Relaxed structures: Ia-3 Gd2O3(110) on Fm-3m MgS(100)

2 cells of Gd2O3(110) on 12 of MgS(100), with [001] along [011]; the film is strained by +2.5% and −3.3% in the plane and +0.1% along its normal. The learned potential PET-MAD placed the film on the substrate, for up to three pairs of terminations. DFT then relaxed up to 6 Å on each side of the interface, with the rest of the substrate held and the rest of the film rigid, and the same atoms of each slab alone.

The interface (80 Gd, 84 Mg, 120 O and 84 S atoms), relaxed in r2SCAN+rVV10:
368
Lattice="10.9889 0 0 0 14.6518 0 0 0 50.4" pbc="T T F"
S 1.83 1.828 7.689
S 5.493 1.828 7.689
S 9.156 1.828 7.689
S 1.83 5.491 7.689
S 5.493 5.491 7.689
S 9.156 5.491 7.689
S 1.83 9.153 7.689
S 5.493 9.153 7.689
S 9.156 9.153 7.689
S 1.83 12.816 7.689
S 5.493 12.816 7.689
S 9.156 12.816 7.689
Mg 3.66 -0.001 7.873
Mg 7.323 -0.001 7.873
Mg 10.986 -0.001 7.873
Mg 3.66 3.662 7.873
Mg 7.323 3.662 7.873
Mg 10.986 3.662 7.873
Mg 3.66 7.325 7.873
Mg 7.323 7.325 7.873
Mg 10.986 7.325 7.873
Mg 3.66 10.988 7.873
Mg 7.323 10.988 7.873
Mg 10.986 10.988 7.873
Mg 1.831 1.831 10.301
Mg 5.494 1.831 10.301
Mg 9.157 1.831 10.301
Mg 1.831 5.494 10.301
Mg 5.494 5.494 10.301
Mg 9.157 5.494 10.301
Mg 1.831 9.156 10.301
Mg 5.494 9.156 10.301
Mg 9.157 9.156 10.301
Mg 1.831 12.819 10.301
Mg 5.494 12.819 10.301
Mg 9.157 12.819 10.301
S -0.001 3.66 10.381
S 3.662 3.66 10.381
S 7.325 3.66 10.381
S -0.001 7.323 10.381
S 3.662 7.323 10.381
S 7.325 7.323 10.381
S -0.001 10.986 10.381
S 3.662 10.986 10.381
S 7.325 10.986 10.381
S -0.001 14.649 10.381
S 3.662 14.649 10.381
S 7.325 14.649 10.381
Mg 0 0 12.945
Mg 3.663 0 12.945
Mg 7.326 0 12.945
S 1.831 1.831 12.945
S 5.494 1.831 12.945
S 9.157 1.831 12.945
Mg 0 3.663 12.945
Mg 3.663 3.663 12.945
Mg 7.326 3.663 12.945
S 1.831 5.494 12.945
S 5.494 5.494 12.945
S 9.157 5.494 12.945
Mg 0 7.326 12.945
Mg 3.663 7.326 12.945
Mg 7.326 7.326 12.945
S 1.831 9.157 12.945
S 5.494 9.157 12.945
S 9.157 9.157 12.945
Mg 0 10.989 12.945
Mg 3.663 10.989 12.945
Mg 7.326 10.989 12.945
S 1.831 12.82 12.945
S 5.494 12.82 12.945
S 9.157 12.82 12.945
S 0 0 15.535
S 3.663 0 15.535
S 7.326 0 15.535
Mg 1.831 1.831 15.535
Mg 5.494 1.831 15.535
Mg 9.157 1.831 15.535
S 0 3.663 15.535
S 3.663 3.663 15.535
S 7.326 3.663 15.535
Mg 1.831 5.494 15.535
Mg 5.494 5.494 15.535
Mg 9.157 5.494 15.535
S 0 7.326 15.535
S 3.663 7.326 15.535
S 7.326 7.326 15.535
Mg 1.831 9.157 15.535
Mg 5.494 9.157 15.535
Mg 9.157 9.157 15.535
S 0 10.989 15.535
S 3.663 10.989 15.535
S 7.326 10.989 15.535
Mg 1.831 12.82 15.535
Mg 5.494 12.82 15.535
Mg 9.157 12.82 15.535
Mg 0 0 18.125
Mg 3.663 0 18.125
Mg 7.326 0 18.125
S 1.831 1.831 18.125
S 5.494 1.831 18.125
S 9.157 1.831 18.125
Mg 0 3.663 18.125
Mg 3.663 3.663 18.125
Mg 7.326 3.663 18.125
S 1.831 5.494 18.125
S 5.494 5.494 18.125
S 9.157 5.494 18.125
Mg 0 7.326 18.125
Mg 3.663 7.326 18.125
Mg 7.326 7.326 18.125
S 1.831 9.157 18.125
S 5.494 9.157 18.125
S 9.157 9.157 18.125
Mg 0 10.989 18.125
Mg 3.663 10.989 18.125
Mg 7.326 10.989 18.125
S 1.831 12.82 18.125
S 5.494 12.82 18.125
S 9.157 12.82 18.125
S 3.56 0.005 20.624
S 7.326 3.634 20.625
Mg 5.454 1.789 20.717
Mg 9.162 1.78 20.723
Mg 1.71 1.895 20.737
S 10.96 3.67 20.66
Mg 1.859 5.414 20.738
Mg 5.559 5.524 20.706
Mg 9.255 5.513 20.675
S 0.099 7.325 20.71
S 7.407 7.32 20.724
Mg 5.511 9.141 20.73
Mg 9.195 9.159 20.679
S 7.297 11 20.665
Mg 1.734 12.769 20.735
Mg 5.431 12.856 20.706
Mg 9.124 12.85 20.688
S 7.225 14.65 20.738
S 3.721 3.649 20.797
S 3.715 7.316 20.809
Mg 1.86 9.202 20.758
S 3.65 11.006 20.786
S 10.965 10.979 20.764
S 10.936 14.626 20.771
Mg 3.42 0.013 22.981
Mg 7.561 3.755 22.973
Mg 7.049 11.168 23.091
Mg 0.252 7.291 23.217
S 9.307 9.06 23.229
S 8.915 12.777 23.233
S 8.831 1.748 23.329
S 1.575 1.803 23.313
S 2.026 5.454 23.348
S 5.88 5.479 23.348
S 9.402 5.507 23.32
S 5.639 9.2 23.307
Mg 4.071 3.908 23.419
Mg 3.959 7.298 23.433
Mg 7.397 7.417 23.43
S 1.862 9.181 23.443
S 1.691 12.824 23.449
S 5.236 12.886 23.443
Mg 3.759 10.859 23.52
S 5.153 1.701 23.588
Mg 10.789 0.003 23.695
Mg 10.86 11.023 23.71
Mg 6.974 14.649 23.738
Mg 0.128 3.671 24.393
O 4.089 7.244 25.444
O 4.246 3.92 25.584
O 7.456 7.481 25.6
O 3.782 10.848 25.597
O 10.121 14.587 25.586
Gd 2.955 2.092 25.688
O 10.233 11.06 25.65
O 9.627 3.584 25.806
Gd 8.564 9.43 25.766
Gd 8.555 5.531 25.943
Gd 8.666 12.829 25.931
Gd 2.987 12.869 25.948
O 7.163 14.523 25.873
Gd 2.736 5.54 26.039
Gd 8.672 1.595 26.098
O 1.397 3.636 26.064
Gd 2.788 8.93 26.098
O 7.219 11.061 26.135
O 1.258 7.181 26.193
O 2.102 0.199 26.26
Gd 5.676 7.151 27.152
O 7.036 5.254 27.5
Gd 5.436 10.981 27.526
O 4.582 13.046 27.48
Gd 0.35 14.468 27.505
O 4.184 1.765 27.567
Gd 5.364 3.707 27.596
O 9.931 5.761 27.59
O 9.572 9.067 27.646
O 7.125 2.204 27.741
O 4.463 8.948 27.749
O 1.646 12.48 27.676
Gd 5.843 0.247 27.819
Gd 10.886 3.693 27.755
Gd 10.938 10.995 27.791
O 10.03 1.622 27.933
O 4.103 5.665 27.879
O 1.557 9.476 27.928
O 9.664 12.935 27.936
Gd 0.228 7.573 28.059
O 1.623 3.628 29.243
O 7.048 10.951 29.227
O 6.861 7.532 29.279
O 1.512 0.196 29.426
Gd 8.393 5.755 29.354
Gd 3.053 13.056 29.385
O 1.881 7.157 29.549
O 7.372 14.507 29.465
Gd 3.068 1.839 29.606
Gd 8.476 1.864 29.606
Gd 3.054 9.155 29.599
Gd 8.442 9.168 29.632
O 9.607 3.867 29.722
O 4.179 11.146 29.65
O 4.612 3.53 29.804
O 4.488 0.068 29.893
Gd 3.058 5.287 29.871
O 10.013 10.808 29.891
Gd 8.505 12.6 29.864
O 9.843 7.362 30.008
O 6.988 2.085 31.314
Gd 0.263 3.458 31.256
O 7.394 5.423 31.336
O 1.494 9.411 31.314
Gd 5.758 10.784 31.256
O 1.899 12.749 31.336
O 9.916 1.535 31.418
O 4.422 8.861 31.418
Gd 0.616 0.02 31.504
Gd 6.089 0.016 31.499
Gd 0.594 7.342 31.499
Gd 6.11 7.346 31.504
O 4.429 5.826 31.589
O 9.924 13.152 31.589
O 1.92 1.94 31.667
Gd 5.745 3.91 31.749
O 1.512 5.272 31.686
O 7.415 9.266 31.667
Gd 0.251 11.236 31.749
O 7.006 12.598 31.686
Gd 8.511 2.089 33.147
O 9.933 7.275 33.069
Gd 3.017 9.415 33.147
O 4.439 14.601 33.069
O 10.053 3.869 33.155
O 4.559 11.194 33.155
O 4.135 3.521 33.312
O 9.63 10.847 33.312
Gd 3.006 5.521 33.399
Gd 8.502 5.519 33.399
Gd 3.008 12.845 33.399
Gd 8.5 12.847 33.399
O 7.371 0.192 33.489
O 1.877 7.518 33.489
O 6.95 7.169 33.642
O 1.456 14.495 33.642
Gd 3 1.624 33.651
O 7.071 3.763 33.729
Gd 8.495 8.95 33.651
O 1.576 11.088 33.729
Gd 0.268 7.129 35.05
Gd 5.763 14.455 35.05
O 9.588 1.772 35.131
O 4.503 5.766 35.112
O 4.094 9.098 35.131
O 9.997 13.092 35.112
O 1.586 5.21 35.211
O 7.08 12.536 35.211
Gd 5.421 3.699 35.299
Gd 10.895 3.694 35.294
Gd 5.401 11.02 35.294
Gd 10.916 11.025 35.299
O 1.593 2.177 35.379
O 7.088 9.503 35.379
Gd 0.259 0.257 35.541
O 4.52 1.628 35.484
O 9.609 5.613 35.462
Gd 5.754 7.583 35.541
O 10.014 8.954 35.484
O 4.114 12.939 35.462
O 7.081 3.627 36.863
Gd 2.988 5.749 36.944
O 1.587 10.953 36.863
Gd 8.483 13.075 36.944
O 6.954 0.196 36.956
O 1.46 7.522 36.956
O 7.369 7.182 37.097
O 1.874 14.508 37.097
Gd 3.007 1.858 37.194
Gd 8.503 1.857 37.193
Gd 3.008 9.183 37.193
Gd 8.502 9.184 37.194
O 4.139 3.859 37.292
O 9.634 11.185 37.292
O 10.049 3.518 37.429
Gd 8.522 5.29 37.443
O 4.554 10.844 37.429
Gd 3.027 12.616 37.443
O 9.921 0.088 37.525
O 4.427 7.414 37.525
O 1.482 2.102 38.838
Gd 5.785 3.458 38.788
O 6.976 9.428 38.838
Gd 0.29 10.784 38.788
O 4.432 1.513 38.929
O 1.87 5.394 38.857
O 9.927 8.838 38.929
O 7.365 12.72 38.857
Gd 0.603 0.005 39.033
Gd 6.104 0.023 39.024
Gd 0.61 7.349 39.024
Gd 6.098 7.331 39.033
O 9.931 5.841 39.142
O 4.436 13.167 39.142
O 7.424 1.941 39.24
O 7.021 5.281 39.225
O 1.93 9.267 39.24
O 1.526 12.607 39.225
Gd 0.237 3.927 39.253
Gd 5.732 11.253 39.253
Gd 2.993 2.056 40.629
O 4.494 3.853 40.564
O 4.405 7.25 40.584
Gd 8.487 9.382 40.629
O 9.988 11.179 40.564
O 9.899 14.576 40.584
O 9.611 3.536 40.843
O 4.117 10.862 40.843
Gd 2.99 5.495 40.921
Gd 8.485 12.821 40.921
O 1.833 0.211 40.981
Gd 8.466 5.571 41.037
O 7.327 7.537 40.981
Gd 2.971 12.897 41.037
O 1.447 7.144 41.134
O 6.941 14.47 41.134
Gd 8.469 1.639 41.282
O 1.561 3.726 41.276
Gd 2.974 8.965 41.282
O 7.056 11.052 41.276
O 6.892 5.19 42.448
Gd 5.609 7.035 42.428
O 1.397 12.516 42.448
Gd 0.115 14.361 42.428
O 4.164 1.7 42.455
O 9.659 9.025 42.455
Gd 5.372 3.686 42.578
Gd 10.864 3.658 42.597
Gd 5.37 10.984 42.597
Gd 10.866 11.012 42.578
O 10.124 5.696 42.68
O 4.629 13.022 42.68
Gd 5.675 0.305 42.81
O 6.946 2.081 42.784
O 4.077 5.488 42.849
Gd 0.18 7.631 42.81
O 1.452 9.407 42.784
O 9.571 12.814 42.849
O 10.217 1.656 42.904
O 4.723 8.982 42.904

The strained slab of Ia-3 Gd2O3(110) alone (80 Gd and 120 O atoms), relaxed in r2SCAN+rVV10:
200
Lattice="10.9889 0 0 0 14.6518 0 0 0 30.24" pbc="T T F"
O 4.348 7.247 6.378
O 9.842 14.572 6.378
O 4.543 3.769 6.457
O 10.038 11.095 6.458
O 2.028 0.167 6.63
Gd 3.053 2.126 6.554
O 9.35 3.529 6.568
O 7.522 7.493 6.63
Gd 8.548 9.452 6.554
O 3.856 10.855 6.568
Gd 3.071 5.516 6.78
Gd 8.488 5.493 6.785
Gd 2.993 12.819 6.785
Gd 8.566 12.842 6.78
Gd 8.511 1.547 6.961
O 1.513 7.103 6.998
Gd 3.017 8.873 6.961
O 7.007 14.429 6.998
O 1.68 3.637 7.066
O 7.175 10.962 7.066
Gd 5.79 7.168 8.1
Gd 0.296 14.494 8.1
O 9.95 5.751 8.322
O 4.456 13.077 8.322
O 4.082 1.732 8.41
Gd 10.891 3.672 8.417
O 7.088 5.211 8.395
O 9.577 9.058 8.41
Gd 5.396 10.998 8.417
O 1.593 12.537 8.395
Gd 5.404 3.666 8.53
Gd 10.899 10.992 8.53
O 9.981 1.612 8.668
O 7.069 2.158 8.672
O 4.138 5.622 8.714
O 4.486 8.938 8.667
O 1.575 9.484 8.672
O 9.633 12.948 8.714
Gd 5.791 0.224 8.78
Gd 0.297 7.549 8.78
O 1.551 3.624 10.089
O 7.045 10.95 10.089
O 1.419 0.194 10.16
Gd 8.46 5.743 10.201
O 6.914 7.52 10.16
Gd 2.966 13.069 10.201
Gd 2.971 1.844 10.445
Gd 8.502 1.848 10.439
O 1.871 7.169 10.357
Gd 3.008 9.174 10.439
Gd 8.466 9.17 10.445
O 7.365 14.495 10.357
O 9.63 3.847 10.491
O 4.136 11.173 10.491
O 4.544 3.493 10.67
Gd 3.011 5.274 10.685
O 10.038 10.819 10.67
Gd 8.506 12.6 10.685
O 4.4 0.046 10.772
O 9.895 7.372 10.772
O 6.971 2.083 12.134
Gd 0.246 3.455 12.076
O 1.476 9.408 12.134
Gd 5.74 10.781 12.076
O 9.899 1.532 12.238
O 7.376 5.421 12.156
O 4.404 8.858 12.238
O 1.882 12.747 12.156
Gd 0.598 0.018 12.323
Gd 6.071 0.014 12.318
Gd 0.577 7.34 12.318
Gd 6.093 7.343 12.323
O 4.412 5.824 12.408
O 9.906 13.15 12.408
O 1.903 1.938 12.487
O 1.494 5.27 12.505
O 7.397 9.264 12.487
O 6.988 12.596 12.505
Gd 5.728 3.908 12.568
Gd 0.233 11.234 12.568
O 9.916 7.272 13.889
O 4.421 14.598 13.889
Gd 8.493 2.086 13.966
O 10.036 3.866 13.974
Gd 2.999 9.412 13.966
O 4.541 11.192 13.974
O 4.118 3.518 14.131
O 9.612 10.844 14.131
Gd 2.988 5.519 14.219
Gd 8.485 5.517 14.218
Gd 2.99 12.843 14.218
Gd 8.483 12.844 14.219
O 7.354 0.19 14.308
O 1.859 7.516 14.308
Gd 2.983 1.621 14.47
O 7.053 3.76 14.548
O 6.933 7.167 14.461
Gd 8.477 8.947 14.47
O 1.559 11.086 14.548
O 1.439 14.493 14.461
O 9.57 1.77 15.95
O 4.485 5.764 15.931
Gd 0.251 7.126 15.869
O 4.076 9.096 15.95
O 9.979 13.09 15.931
Gd 5.745 14.452 15.869
O 1.568 5.208 16.031
O 7.063 12.534 16.031
Gd 5.404 3.697 16.118
Gd 10.877 3.692 16.113
Gd 5.383 11.018 16.113
Gd 10.898 11.023 16.118
O 1.575 2.174 16.198
O 7.07 9.5 16.198
O 4.502 1.625 16.303
O 9.591 5.611 16.281
O 9.997 8.951 16.303
O 4.097 12.937 16.281
Gd 0.242 0.255 16.36
Gd 5.736 7.58 16.36
O 7.064 3.624 17.682
O 1.569 10.95 17.682
O 6.936 0.194 17.776
Gd 2.971 5.747 17.763
O 1.442 7.519 17.776
Gd 8.465 13.073 17.763
O 7.351 7.18 17.916
O 1.857 14.506 17.916
Gd 2.99 1.856 18.013
Gd 8.485 1.855 18.013
Gd 2.991 9.18 18.013
Gd 8.484 9.182 18.013
O 4.122 3.857 18.112
O 9.616 11.183 18.112
O 10.031 3.515 18.249
O 4.537 10.841 18.249
O 9.904 0.086 18.344
Gd 8.504 5.288 18.262
O 4.409 7.412 18.344
Gd 3.01 12.614 18.262
Gd 5.767 3.456 19.607
Gd 0.273 10.782 19.607
O 4.415 1.51 19.749
O 1.464 2.1 19.657
O 1.853 5.392 19.677
O 9.909 8.836 19.749
O 6.959 9.426 19.657
O 7.347 12.717 19.677
Gd 6.087 0.02 19.843
Gd 0.593 7.346 19.843
Gd 0.586 0.003 19.853
Gd 6.08 7.328 19.853
O 7.003 5.279 20.045
O 9.914 5.839 19.961
O 1.509 12.605 20.045
O 4.419 13.165 19.961
O 7.407 1.939 20.059
Gd 0.22 3.924 20.072
O 1.912 9.265 20.059
Gd 5.714 11.25 20.072
Gd 2.975 2.054 21.449
O 4.476 3.851 21.383
O 4.387 7.248 21.404
Gd 8.47 9.38 21.449
O 9.971 11.177 21.383
O 9.882 14.574 21.404
O 9.593 3.534 21.662
Gd 2.973 5.493 21.741
O 4.099 10.86 21.662
Gd 8.467 12.819 21.741
O 1.815 0.208 21.8
O 7.31 7.534 21.8
Gd 8.448 5.569 21.856
Gd 2.954 12.895 21.856
O 1.429 7.142 21.953
O 6.924 14.468 21.953
Gd 8.451 1.637 22.101
O 1.544 3.723 22.096
Gd 2.957 8.963 22.101
O 7.038 11.049 22.096
Gd 5.592 7.032 23.248
Gd 0.097 14.358 23.248
O 4.147 1.697 23.274
O 6.874 5.188 23.268
O 9.641 9.023 23.274
O 1.38 12.514 23.268
Gd 5.354 3.684 23.397
Gd 10.847 3.655 23.416
Gd 5.352 10.981 23.416
Gd 10.848 11.01 23.397
O 10.106 5.694 23.5
O 4.612 13.02 23.5
Gd 5.657 0.303 23.629
O 6.929 2.079 23.604
Gd 0.163 7.629 23.629
O 1.434 9.405 23.604
O 10.199 1.654 23.723
O 4.059 5.486 23.668
O 4.705 8.98 23.723
O 9.554 12.812 23.668

The interface (80 Gd, 84 Mg, 120 O and 84 S atoms), relaxed in r2SCAN+rVV10:
368
Lattice="10.9889 0 0 0 14.6518 0 0 0 50.4" pbc="T T F"
S 1.83 1.828 7.654
S 5.493 1.828 7.654
S 9.156 1.828 7.654
S 1.83 5.491 7.654
S 5.493 5.491 7.654
S 9.156 5.491 7.654
S 1.83 9.153 7.654
S 5.493 9.153 7.654
S 9.156 9.153 7.654
S 1.83 12.816 7.654
S 5.493 12.816 7.654
S 9.156 12.816 7.654
Mg 3.66 -0.001 7.838
Mg 7.323 -0.001 7.838
Mg 10.986 -0.001 7.838
Mg 3.66 3.662 7.838
Mg 7.323 3.662 7.838
Mg 10.986 3.662 7.838
Mg 3.66 7.325 7.838
Mg 7.323 7.325 7.838
Mg 10.986 7.325 7.838
Mg 3.66 10.988 7.838
Mg 7.323 10.988 7.838
Mg 10.986 10.988 7.838
Mg 1.831 1.831 10.265
Mg 5.494 1.831 10.265
Mg 9.157 1.831 10.265
S -0.001 3.66 10.345
S 3.662 3.66 10.345
S 7.325 3.66 10.345
Mg 1.831 5.494 10.265
Mg 5.494 5.494 10.265
Mg 9.157 5.494 10.265
S -0.001 7.323 10.345
S 3.662 7.323 10.345
S 7.325 7.323 10.345
Mg 1.831 9.156 10.265
Mg 5.494 9.156 10.265
Mg 9.157 9.156 10.265
S -0.001 10.986 10.345
S 3.662 10.986 10.345
S 7.325 10.986 10.345
Mg 1.831 12.819 10.265
Mg 5.494 12.819 10.265
Mg 9.157 12.819 10.265
S -0.001 14.649 10.345
S 3.662 14.649 10.345
S 7.325 14.649 10.345
Mg 0 0 12.909
Mg 3.663 0 12.909
Mg 7.326 0 12.909
S 1.831 1.831 12.909
S 5.494 1.831 12.909
S 9.157 1.831 12.909
Mg 0 3.663 12.909
Mg 3.663 3.663 12.909
Mg 7.326 3.663 12.909
S 1.831 5.494 12.909
S 5.494 5.494 12.909
S 9.157 5.494 12.909
Mg 0 7.326 12.909
Mg 3.663 7.326 12.909
Mg 7.326 7.326 12.909
S 1.831 9.157 12.909
S 5.494 9.157 12.909
S 9.157 9.157 12.909
Mg 0 10.989 12.909
Mg 3.663 10.989 12.909
Mg 7.326 10.989 12.909
S 1.831 12.82 12.909
S 5.494 12.82 12.909
S 9.157 12.82 12.909
S 0 0 15.499
S 3.663 0 15.499
S 7.326 0 15.499
Mg 1.831 1.831 15.499
Mg 5.494 1.831 15.499
Mg 9.157 1.831 15.499
S 0 3.663 15.499
S 3.663 3.663 15.499
S 7.326 3.663 15.499
Mg 1.831 5.494 15.499
Mg 5.494 5.494 15.499
Mg 9.157 5.494 15.499
S 0 7.326 15.499
S 3.663 7.326 15.499
S 7.326 7.326 15.499
Mg 1.831 9.157 15.499
Mg 5.494 9.157 15.499
Mg 9.157 9.157 15.499
S 0 10.989 15.499
S 3.663 10.989 15.499
S 7.326 10.989 15.499
Mg 1.831 12.82 15.499
Mg 5.494 12.82 15.499
Mg 9.157 12.82 15.499
Mg 0 0 18.089
Mg 3.663 0 18.089
Mg 7.326 0 18.089
S 1.831 1.831 18.089
S 5.494 1.831 18.089
S 9.157 1.831 18.089
Mg 0 3.663 18.089
Mg 3.663 3.663 18.089
Mg 7.326 3.663 18.089
S 1.831 5.494 18.089
S 5.494 5.494 18.089
S 9.157 5.494 18.089
Mg 0 7.326 18.089
Mg 3.663 7.326 18.089
Mg 7.326 7.326 18.089
S 1.831 9.157 18.089
S 5.494 9.157 18.089
S 9.157 9.157 18.089
Mg 0 10.989 18.089
Mg 3.663 10.989 18.089
Mg 7.326 10.989 18.089
S 1.831 12.82 18.089
S 5.494 12.82 18.089
S 9.157 12.82 18.089
S 10.962 0.015 20.648
Mg 1.846 5.496 20.641
Mg 1.758 9.134 20.634
S 3.621 11.027 20.585
S 10.944 10.974 20.621
Mg 1.654 12.816 20.644
Mg 5.467 12.793 20.56
S 3.642 14.608 20.609
Mg 9.245 1.836 20.684
Mg 1.79 1.863 20.68
Mg 5.486 1.869 20.691
S 7.395 3.644 20.728
S 0.033 3.682 20.71
S 3.718 3.671 20.72
Mg 5.554 5.495 20.713
S 0.009 7.315 20.726
S 3.704 7.319 20.703
Mg 5.482 9.137 20.704
Mg 9.176 12.801 20.738
S 7.256 14.644 20.668
Mg 9.227 5.502 20.758
S 7.381 7.358 20.791
Mg 9.207 9.179 20.755
S 7.236 10.988 20.79
Mg 3.542 11.014 22.948
Mg 3.569 0.033 22.986
Mg 7.028 14.512 23.1
S 1.964 5.508 23.174
S 1.861 9.17 23.167
S 1.984 1.871 23.253
S 9.301 1.853 23.298
Mg 7.306 3.534 23.29
S 5.738 5.473 23.315
S 1.583 12.771 23.267
S 8.799 12.831 23.28
S 5.499 1.745 23.357
Mg 3.914 7.164 23.36
Mg 7.259 7.537 23.41
S 5.319 9.229 23.357
S 9.285 9.177 23.446
Mg 3.933 3.737 23.473
S 9.364 5.467 23.458
Mg 7.002 11.04 23.497
Mg 0.214 3.643 23.678
Mg 0.147 7.343 23.681
S 5.035 12.861 23.756
Mg 0.103 0.021 24.218
Mg 10.977 11.008 24.347
O 3.859 7.085 25.546
O 7.236 7.523 25.472
O 0.851 3.608 25.644
O 6.944 10.974 25.568
O 1.589 0.109 25.718
O 7.162 3.486 25.691
O 3.876 3.896 25.669
Gd 2.536 8.889 25.704
Gd 8.364 1.614 25.778
Gd 2.289 5.469 25.829
Gd 8.016 5.5 25.822
O 0.908 7.398 25.812
O 9.834 14.455 25.812
O 1.507 10.854 25.888
Gd 2.54 12.817 25.896
Gd 8.188 12.847 25.941
Gd 2.596 2.064 26.011
O 9.778 11.279 25.969
O 6.931 0.095 26.09
Gd 8.403 9.38 26.056
Gd 5.503 7.541 27.12
O 4.199 12.745 27.331
Gd 5.475 3.622 27.357
O 9.578 5.447 27.351
O 3.991 9.348 27.351
Gd 0.124 0.207 27.538
O 4.362 1.632 27.466
Gd 5.631 10.974 27.517
O 9.525 2.01 27.579
O 6.593 5.631 27.605
O 9.968 9.006 27.648
Gd 0.014 3.689 27.748
Gd 0.117 10.982 27.723
O 1.304 12.958 27.828
O 1.578 5.329 27.946
Gd 0.031 7.098 27.95
O 6.987 9.15 27.891
Gd 5.615 14.433 27.866
O 1.493 1.962 27.998
O 7.125 12.589 27.967
O 4.084 3.897 29.27
Gd 8.201 5.274 29.273
O 4.523 7.211 29.301
O 6.919 3.34 29.361
O 9.566 11.219 29.384
Gd 2.902 12.562 29.362
O 9.947 14.532 29.431
Gd 3.191 1.843 29.527
Gd 3.247 9.135 29.533
O 1.551 10.64 29.516
O 6.967 0.312 29.646
Gd 8.613 1.842 29.619
O 1.505 7.649 29.617
Gd 8.624 9.155 29.551
O 9.521 7.087 29.735
O 4.561 11.045 29.669
O 4.085 14.429 29.72
O 9.87 3.825 29.786
Gd 2.853 5.72 29.786
Gd 8.3 13.031 29.831
O 1.507 1.745 31.111
O 7.002 9.071 31.111
Gd 5.58 3.885 31.188
O 7.122 5.665 31.197
Gd 0.085 11.211 31.188
O 1.627 12.991 31.197
O 1.204 5.317 31.353
Gd 0.074 7.317 31.441
Gd 5.571 7.315 31.44
O 6.698 12.643 31.353
Gd 0.076 14.641 31.44
Gd 5.569 14.643 31.441
O 4.44 1.988 31.53
O 9.934 9.314 31.53
O 9.514 1.639 31.684
Gd 0.069 3.42 31.693
O 4.019 8.965 31.684
Gd 5.564 10.746 31.693
O 4.139 5.559 31.77
O 9.634 12.884 31.77
Gd 2.831 1.599 33.092
Gd 8.326 8.925 33.092
O 7.066 0.237 33.153
O 6.657 3.569 33.172
O 1.571 7.562 33.153
O 1.162 10.895 33.172
Gd 2.49 5.495 33.341
Gd 7.964 5.49 33.336
O 9.643 7.007 33.253
Gd 2.469 12.816 33.336
Gd 7.984 12.821 33.341
O 4.149 14.332 33.253
O 9.651 3.973 33.42
O 4.156 11.299 33.42
O 1.183 0.084 33.503
O 1.589 3.424 33.526
O 6.677 7.409 33.503
O 7.083 10.75 33.526
Gd 8.317 2.053 33.583
Gd 2.823 9.379 33.583
O 4.15 5.423 34.904
O 9.645 12.749 34.904
Gd 5.551 0.219 34.986
O 4.023 1.992 34.998
Gd 0.057 7.545 34.986
O 9.517 9.318 34.998
O 9.932 1.652 35.139
O 4.437 8.978 35.139
Gd 0.076 3.654 35.236
Gd 5.572 3.653 35.235
Gd 0.077 10.979 35.235
Gd 5.571 10.98 35.236
O 1.208 5.655 35.334
O 6.702 12.981 35.334
O 7.118 5.314 35.471
Gd 5.59 7.087 35.485
O 1.623 12.64 35.471
Gd 0.096 14.412 35.485
O 6.99 1.885 35.567
O 1.496 9.21 35.567
O 9.551 3.881 36.945
Gd 2.826 5.254 36.887
O 4.057 11.207 36.945
Gd 8.321 12.58 36.887
O 1.491 3.331 37.049
O 9.957 7.219 36.967
O 6.985 10.657 37.049
O 4.462 14.545 36.967
Gd 3.179 1.816 37.134
Gd 8.652 1.812 37.13
Gd 3.158 9.138 37.13
Gd 8.673 9.142 37.134
O 1.498 0.297 37.219
O 6.992 7.623 37.219
O 4.484 3.736 37.298
O 4.075 7.068 37.317
O 9.978 11.062 37.298
O 9.569 14.394 37.317
Gd 8.308 5.707 37.379
Gd 2.814 13.033 37.379
O 6.995 1.773 38.632
O 1.501 9.099 38.632
Gd 0.082 3.891 38.723
O 1.604 5.676 38.711
Gd 5.577 11.217 38.723
O 7.098 13.002 38.711
O 6.701 5.301 38.923
O 1.207 12.627 38.923
O 9.956 1.989 39.045
Gd 0.067 7.314 38.952
Gd 5.587 7.309 38.973
O 4.462 9.315 39.045
Gd 0.093 14.635 38.973
Gd 5.562 14.64 38.952
Gd 5.571 3.4 39.202
Gd 0.077 10.726 39.202
O 4.039 1.638 39.254
O 9.617 5.553 39.323
O 9.533 8.964 39.254
O 4.123 12.879 39.323
Gd 8.383 1.602 40.61
O 1.249 3.55 40.627
Gd 2.889 8.928 40.61
O 6.744 10.876 40.627
O 1.598 0.223 40.695
O 4.148 6.992 40.703
O 7.093 7.549 40.695
O 9.642 14.318 40.703
Gd 2.494 5.495 40.836
Gd 7.988 12.82 40.836
O 6.684 0.099 40.943
O 1.19 7.425 40.943
O 4.16 3.948 40.971
Gd 7.968 5.479 40.966
O 9.654 11.274 40.971
Gd 2.474 12.805 40.966
O 7.058 3.391 41.056
O 1.564 10.717 41.056
Gd 2.875 2.001 41.257
Gd 8.37 9.327 41.257
O 9.638 2.038 42.326
O 9.716 5.471 42.31
O 4.143 9.364 42.326
O 4.222 12.796 42.31
Gd 0.127 0.301 42.377
Gd 5.621 7.627 42.377
Gd 0.164 3.639 42.536
Gd 5.567 3.66 42.547
Gd 0.073 10.986 42.547
Gd 5.658 10.965 42.536
O 4.637 1.662 42.705
Gd 0.097 7.002 42.734
O 10.132 8.988 42.705
Gd 5.591 14.328 42.734
O 6.377 5.62 42.754
O 0.883 12.946 42.754
O 1.435 1.928 42.937
O 1.57 5.399 42.857
O 6.929 9.254 42.937
O 7.064 12.725 42.857
